Relaxed crystal structures

CdZnGeSiAs4 (I-4), relaxed in r2SCAN:
{"group": "I-4", "cell": {"a": 5.791, "c": 11.11}, "sites": [["Zn", "2a", 0, 0, 0], ["Cd", "2c", 0, 0.5, 0.25], ["Ge", "2b", 0, 0, 0.5], ["Si", "2d", 0, 0.5, 0.75], ["As", "8g", 0.2704, 0.2328, 0.1228]]}

MgZnGe2As4 (I-4), relaxed in r2SCAN:
{"group": "I-4", "cell": {"a": 5.8, "c": 11.228}, "sites": [["Zn", "2a", 0, 0, 0], ["Mg", "2c", 0, 0.5, 0.25], ["Ge", "2b", 0, 0, 0.5], ["Ge", "2d", 0, 0.5, 0.75], ["As", "8g", 0.2628, 0.2417, 0.1216]]}

ZnGaAlGeAs4 (I-4), relaxed in r2SCAN:
{"group": "I-4", "cell": {"a": 5.663, "c": 11.314}, "sites": [["Al", "2a", 0, 0, 0], ["Zn", "2c", 0, 0.5, 0.25], ["Ge", "2b", 0, 0, 0.5], ["Ga", "2d", 0, 0.5, 0.75], ["As", "8g", 0.2511, 0.2524, 0.1264]]}

MgZnGe2As4 (P2221), relaxed in r2SCAN:
{"group": "P222_1", "cell": {"a": 5.802, "b": 11.234, "c": 5.793}, "sites": [["Zn", "2c", 0, 0.8776, 0.25], ["Ge", "2d", 0.5, 0.122, 0.25], ["Mg", "2d", 0.5, 0.6268, 0.25], ["Ge", "2c", 0, 0.3717, 0.25], ["As", "2a", 0.255, 0, 0], ["As", "2b", 0.2286, 0.5, 0], ["As", "4e", 0.7555, 0.2439, 0.0124]]}

MgInAlGeAs4 (I-4), relaxed in r2SCAN:
{"group": "I-4", "cell": {"a": 5.9, "c": 11.5}, "sites": [["In", "2a", 0, 0, 0], ["Mg", "2c", 0, 0.5, 0.25], ["Ge", "2b", 0, 0, 0.5], ["Al", "2d", 0, 0.5, 0.75], ["As", "8g", 0.2751, 0.2571, 0.128]]}

Zn6Ge5SiAs12 (I-4), relaxed in r2SCAN:
{"group": "I-4", "cell": {"a": 5.662, "c": 33.458}, "sites": [["Si", "2a", 0, 0, 0], ["Ge", "4f", 0, 0.5, 0.0825], ["Ge", "4e", 0, 0, 0.3336], ["Ge", "2d", 0, 0.5, 0.75], ["Zn", "2b", 0, 0, 0.5], ["Zn", "4f", 0, 0.5, 0.5823], ["Zn", "4e", 0, 0, 0.1659], ["Zn", "2c", 0, 0.5, 0.25], ["As", "8g", 0.243, 0.2447, 0.0403], ["As", "8g", 0.7488, 0.2517, 0.1242], ["As", "8g", 0.2504, 0.2495, 0.2081]]}

Zn6Ge5SiAs12 (C2), relaxed in r2SCAN:
{"group": "C2", "cell": {"a": 17.905, "b": 11.157, "c": 5.661, "beta": 108.44}, "sites": [["Si", "2a", 0, 0, 0], ["Ge", "4c", 0.3334, 0, 0.3334], ["Ge", "2b", 0, 0.2479, 0.5], ["Ge", "4c", 0.334, 0.2511, 0.835], ["Zn", "2a", 0, 0.4998, 0], ["Zn", "4c", 0.3337, 0.5001, 0.3326], ["Zn", "2b", 0, 0.7532, 0.5], ["Zn", "4c", 0.3338, 0.7483, 0.8334], ["As", "4c", 0.081, 0.1213, 0.8371], ["As", "4c", 0.4168, 0.1258, 0.1683], ["As", "4c", 0.7492, 0.1253, 0.4975], ["As", "4c", 0.0817, 0.8791, 0.3241], ["As", "4c", 0.4167, 0.874, 0.6648], ["As", "4c", 0.7496, 0.8744, 0.0001]]}
